Relaxed surfaces of LaPt2Al3 (P6/mmm)

Miller indices refer to the conventional cell with roughly a = 5.5 Å, c = 4.2 Å. A slab's termination, or an adsorbate's site, needn't be the most stable one. Unless it was free, the lattice is the bulk crystal's, which may come from another functional.

A (10-10) slab (6 Al, 2 La and 4 Pt atoms), relaxed in r2SCAN with the first 6 atoms held:
12
Lattice="4.1884 0 0 0 5.5436 0 0 0 23.6415" pbc="T T F"
Pt 0 2.772 7.01
Al 2.094 1.368 7.243
Al 2.094 4.175 7.243
Pt 0 0 7.845
Al 2.094 0 9.771
La 0 2.772 9.771
Pt 0 0 11.341
Al 2.094 1.379 12.138
Al 2.094 4.164 12.138
Pt 0 2.772 12.965
La 0 0 14.421
Al 2.094 2.772 14.467

A (10-10) slab (6 Al, 2 La and 4 Pt atoms), relaxed in r2SCAN with the first 6 atoms held:
12
Lattice="4.1884 0 0 0 5.5436 0 0 0 23.6415" pbc="T T F"
Al 2.094 2.772 6.642
La 0 0 6.69
Pt 0 2.772 8.153
Al 2.094 1.386 8.97
Al 2.094 4.158 8.97
Pt 0 0 9.771
La 0 2.772 11.271
Al 2.094 0 11.395
Pt 0 0 13.269
Al 2.094 1.371 13.873
Al 2.094 4.172 13.873
Pt 0 2.772 14.055

A (10-10) slab with H added as an adsorbate (12 Al, 1 H, 4 La and 8 Pt atoms), relaxed in r2SCAN with the first 12 atoms held:
25
Lattice="4.1884 5.5436 0 -4.1884 5.5436 0 0 0 23.6415" pbc="T T F"
Pt 0 2.772 7.01
Pt 0 8.315 7.01
Al -2.094 4.175 7.243
Al 2.094 4.175 7.243
Al -2.094 6.912 7.243
Al 2.094 6.912 7.243
Pt 0 0 7.845
Pt 0 5.544 7.845
La 0 2.772 9.771
Al -2.094 5.544 9.771
Al 2.094 5.544 9.771
La 0 8.315 9.771
Pt 0.008 5.536 11.401
Pt 4.18 5.536 11.401
Al -2.094 4.164 12.143
Al 2.094 4.15 12.112
Al -2.094 6.948 12.106
Al 2.094 6.927 12.177
Pt 0.031 2.784 13.031
Pt -0.031 8.328 13.031
Al -2.094 2.805 14.496
Al 2.094 2.817 14.542
La -4.134 5.549 14.485
La -0.055 5.549 14.485
H -2.094 6.766 15.335

A (10-10) slab with H added as an adsorbate (12 Al, 1 H, 4 La and 8 Pt atoms), relaxed in r2SCAN with the first 12 atoms held:
25
Lattice="4.1884 5.5436 0 -4.1884 5.5436 0 0 0 23.6415" pbc="T T F"
Pt 0 2.772 7.01
Pt 0 8.315 7.01
Al -2.094 4.175 7.243
Al 2.094 4.175 7.243
Al -2.094 6.912 7.243
Al 2.094 6.912 7.243
Pt 0 0 7.845
Pt 0 5.544 7.845
La 0 2.772 9.771
Al -2.094 5.544 9.771
Al 2.094 5.544 9.771
La 0 8.315 9.771
Pt 0.006 5.544 11.41
Pt 4.182 5.544 11.41
Al -2.094 4.157 12.092
Al -2.094 6.931 12.092
Al 2.094 4.148 12.151
Al 2.094 6.939 12.151
Pt 0 2.772 13.033
Pt 0 8.315 13.033
Al -2.094 2.903 14.477
La 0.075 5.544 14.536
La 4.113 5.544 14.536
Al -2.094 8.184 14.477
H 2.094 5.544 15.631

A (10-10) slab with H added as an adsorbate (12 Al, 1 H, 4 La and 8 Pt atoms), relaxed in r2SCAN with the first 12 atoms held:
25
Lattice="4.1884 5.5436 0 -4.1884 5.5436 0 0 0 23.6415" pbc="T T F"
Pt 0 2.772 7.01
Pt 0 8.315 7.01
Al -2.094 4.175 7.243
Al 2.094 4.175 7.243
Al -2.094 6.912 7.243
Al 2.094 6.912 7.243
Pt 0 0 7.845
Pt 0 5.544 7.845
La 0 2.772 9.771
Al -2.094 5.544 9.771
Al 2.094 5.544 9.771
La 0 8.315 9.771
Pt 0 0 11.377
Pt 0 5.544 11.377
Al -2.094 4.154 12.162
Al 2.094 4.18 12.182
Al -2.094 6.907 12.182
Al 2.094 6.934 12.162
Pt -0.001 2.772 12.993
Pt 0.001 8.315 12.993
La 0 0 14.448
Al 2.094 2.772 14.439
La 0 5.544 14.448
Al -2.094 2.772 14.517
H 2.094 2.772 16.078

A (10-10) slab with CO added as an adsorbate (12 Al, 1 C, 4 La, 1 O and 8 Pt atoms), relaxed in r2SCAN with the first 12 atoms held:
26
Lattice="4.1884 5.5436 0 -4.1884 5.5436 0 0 0 23.6415" pbc="T T F"
Pt 0 2.772 7.01
Pt 0 8.315 7.01
Al -2.094 4.175 7.243
Al 2.094 4.175 7.243
Al -2.094 6.912 7.243
Al 2.094 6.912 7.243
Pt 0 0 7.845
Pt 0 5.544 7.845
La 0 2.772 9.771
Al -2.094 5.544 9.771
Al 2.094 5.544 9.771
La 0 8.315 9.771
Pt 0.02 5.552 11.443
Pt 4.168 5.552 11.441
Al -2.096 4.174 12.092
Al -2.096 6.929 12.128
Al 2.096 4.159 12.19
Al 2.095 6.935 12.184
Pt 0.011 2.72 13.01
Pt -0.012 8.259 13.014
Al -2.094 2.967 14.462
Al 2.093 2.792 14.562
La 0.035 5.518 14.625
La 4.155 5.52 14.621
C 2.096 4.369 15.55
O 2.095 5.506 16.14

A (10-10) slab with CO added as an adsorbate (12 Al, 1 C, 4 La, 1 O and 8 Pt atoms), relaxed in r2SCAN with the first 12 atoms held:
26
Lattice="4.1884 5.5436 0 -4.1884 5.5436 0 0 0 23.6415" pbc="T T F"
Pt 0 2.772 7.01
Pt 0 8.315 7.01
Al -2.094 4.175 7.243
Al 2.094 4.175 7.243
Al -2.094 6.912 7.243
Al 2.094 6.912 7.243
Pt 0 0 7.845
Pt 0 5.544 7.845
La 0 2.772 9.771
Al -2.094 5.544 9.771
Al 2.094 5.544 9.771
La 0 8.315 9.771
Pt -4.17 5.566 11.436
Pt -0.011 5.554 11.443
Al -2.11 4.158 12.113
Al 2.114 4.172 12.127
Al -2.082 6.936 12.143
Al 2.087 6.937 12.142
Pt 0.007 2.809 12.968
Pt -0.014 8.356 13.05
Al 2.057 2.738 14.49
Al -2.096 2.794 14.464
La 0.049 0.098 14.594
La 0.006 5.552 14.576
C -2.161 6.552 15.835
O -1.178 6.401 16.569

A (10-10) slab with CO added as an adsorbate (12 Al, 1 C, 4 La, 1 O and 8 Pt atoms), relaxed in r2SCAN with the first 12 atoms held:
26
Lattice="4.1884 5.5436 0 -4.1884 5.5436 0 0 0 23.6415" pbc="T T F"
Al -2.094 2.772 6.642
Al 2.094 2.772 6.642
La 0 0 6.69
La 0 5.544 6.69
Pt 0 2.772 8.153
Pt 0 8.315 8.153
Al -2.094 4.158 8.97
Al 2.094 4.158 8.97
Al -2.094 6.929 8.97
Al 2.094 6.929 8.97
Pt 0 0 9.771
Pt 0 5.544 9.771
La -0.001 2.772 11.293
La 0.001 8.315 11.251
Al -2.094 5.544 11.394
Al 2.094 5.544 11.394
Pt 0 0.006 13.17
Pt 0 5.534 13.171
Al -2.064 4.162 13.853
Al 2.064 4.163 13.854
Al -2.124 6.922 13.853
Al 2.123 6.922 13.852
Pt 0 8.314 14.003
Pt 0 2.769 14.478
C 0.002 2.768 16.389
O 0.005 2.774 17.533
